Relaxed crystal structures

EuScBi (I4/mmm), relaxed in r2SCAN+rVV10:
{"group": "I4/mmm", "cell": {"a": 4.6, "c": 16.743}, "sites": [["Eu", "4e", 0, 0, 0.1739], ["Sc", "4c", 0, 0.5, 0], ["Bi", "4e", 0, 0, 0.3746]]}

LaScGe (I4/mmm), relaxed in r2SCAN+rVV10:
{"group": "I4/mmm", "cell": {"a": 4.354, "c": 16.313}, "sites": [["La", "4e", 0, 0, 0.1775], ["Sc", "4c", 0, 0.5, 0], ["Ge", "4e", 0, 0, 0.3817]]}

ScGeTe (I4/mmm), relaxed in r2SCAN+rVV10:
{"group": "I4/mmm", "cell": {"a": 3.853, "c": 17.725}, "sites": [["Sc", "4e", 0, 0, 0.1277], ["Ge", "4c", 0, 0.5, 0], ["Te", "4e", 0, 0, 0.3137]]}

BaScGe (I4/mmm), relaxed in PBE:
{"group": "I4/mmm", "cell": {"a": 4.542, "c": 17.875}, "sites": [["Ba", "4e", 0, 0, 0.1691], ["Sc", "4c", 0, 0.5, 0], ["Ge", "4e", 0, 0, 0.3964]]}

SrScGe (I4/mmm), relaxed in PBE:
{"group": "I4/mmm", "cell": {"a": 4.476, "c": 16.542}, "sites": [["Sr", "4e", 0, 0, 0.1735], ["Sc", "4c", 0, 0.5, 0], ["Ge", "4e", 0, 0, 0.386]]}

BaScSn (I4/mmm), relaxed in PBE:
{"group": "I4/mmm", "cell": {"a": 4.778, "c": 18.199}, "sites": [["Ba", "4e", 0, 0, 0.1704], ["Sc", "4c", 0, 0.5, 0], ["Sn", "4e", 0, 0, 0.3908]]}

BaScSn (I4/mmm), relaxed in r2SCAN+rVV10:
{"group": "I4/mmm", "cell": {"a": 4.757, "c": 17.989}, "sites": [["Ba", "4e", 0, 0, 0.1718], ["Sc", "4c", 0, 0.5, 0], ["Sn", "4e", 0, 0, 0.3903]]}

BaScPb (I4/mmm), relaxed in r2SCAN+rVV10:
{"group": "I4/mmm", "cell": {"a": 4.79, "c": 18.097}, "sites": [["Ba", "4e", 0, 0, 0.1712], ["Sc", "4c", 0, 0.5, 0], ["Pb", "4e", 0, 0, 0.3887]]}

RaScPb (I4/mmm), relaxed in r2SCAN+rVV10:
{"group": "I4/mmm", "cell": {"a": 4.849, "c": 18.617}, "sites": [["Ra", "4e", 0, 0, 0.1709], ["Sc", "4c", 0, 0.5, 0], ["Pb", "4e", 0, 0, 0.3931]]}
